Relaxed structures: Fm-3m Pt(111) on P63/mmc Ti3AlC2(0001)

4 cells of Pt(111) on 3 of Ti3AlC2(0001), with [1-10] along [1-100]; the film is strained by −4.5% and −4.5% in the plane and +6.1% along its normal. The learned potential PET-MAD placed the film on the substrate, for up to three pairs of terminations. DFT then relaxed up to 6 Å on each side of the interface, with the rest of the substrate held and the rest of the film rigid, and the same atoms of each slab alone.

The strained slab of Fm-3m Pt(111) alone (Pt24), relaxed in r2SCAN+rVV10:
24
Lattice="0 5.3121 0 -4.6004 -2.6561 0 0 0 25.6" pbc="T T F"
Pt -3.253 -0.516 6.76
Pt -0.953 0.812 6.761
Pt -3.253 2.14 6.759
Pt -0.953 3.468 6.76
Pt -4.549 -0.926 9.197
Pt -2.249 0.402 9.197
Pt -4.549 1.73 9.196
Pt -2.249 3.058 9.196
Pt -3.443 -0.192 11.605
Pt -1.143 1.137 11.605
Pt -3.443 2.465 11.604
Pt -1.143 3.792 11.604
Pt -2.363 0.598 14.023
Pt -0.062 1.926 14.023
Pt -2.363 3.254 14.023
Pt -0.062 4.582 14.023
Pt -3.898 -2.062 16.422
Pt -1.598 -0.735 16.422
Pt -3.898 0.594 16.422
Pt -1.598 1.922 16.422
Pt -3.133 -0.733 18.875
Pt -0.833 0.595 18.875
Pt -3.133 1.923 18.875
Pt -0.833 3.251 18.875

The interface (Al6C12Pt24Ti18), relaxed in r2SCAN+rVV10:
60
Lattice="0 5.3121 0 -4.6004 -2.6561 0 0 0 44.8" pbc="T T F"
Ti -3.068 -1.77 7.123
Ti -1.535 0.886 7.123
Ti -0.001 3.542 7.123
C -1.534 -0.885 8.162
C -3.067 1.771 8.162
C 0 1.771 8.162
Ti -3.069 0.001 9.481
Ti -0.002 0.001 9.481
Ti -1.535 2.657 9.481
C -3.066 -1.771 10.758
C -4.599 0.886 10.758
C -1.532 0.886 10.758
Ti -1.534 -0.885 11.831
Ti -3.067 1.771 11.831
Ti 0 1.771 11.831
Al -3.067 0 14.111
Al 0 0 14.111
Al -1.534 2.656 14.111
Ti -1.534 -0.885 16.392
Ti -3.067 1.771 16.392
Ti 0 1.771 16.392
C -3.067 -1.771 17.47
C -1.534 0.885 17.47
C 0 3.541 17.47
Ti -3.067 0.001 18.758
Ti -4.599 2.653 18.758
Ti -1.532 2.656 18.761
C -3.074 1.764 20.049
C -0.001 1.782 20.045
C -1.522 4.417 20.043
Ti -3.068 -1.765 21.106
Ti -4.595 0.884 21.145
Ti -1.526 0.872 21.107
Al -4.596 -2.427 23.406
Al -2.854 -0.123 23.403
Al -1.838 2.474 23.374
Pt -3.582 1.45 25.281
Pt -3.592 -1.219 25.509
Pt -1.299 0.124 25.53
Pt -1.262 2.797 25.667
Pt -2.705 0.333 27.98
Pt -0.392 1.647 28.049
Pt -2.701 2.984 28.042
Pt -0.391 4.312 28
Pt -3.916 0.865 30.438
Pt -3.914 -1.793 30.465
Pt -1.615 -0.46 30.452
Pt -1.615 2.193 30.465
Pt -2.845 0.055 32.881
Pt -0.544 1.383 32.881
Pt -2.845 2.711 32.881
Pt -0.544 4.039 32.881
Pt -4.38 0.05 35.28
Pt -2.08 1.378 35.28
Pt -4.38 2.706 35.28
Pt -2.08 4.034 35.28
Pt -3.615 -1.276 37.734
Pt -1.315 0.052 37.734
Pt -3.615 1.38 37.734
Pt -1.315 2.708 37.734
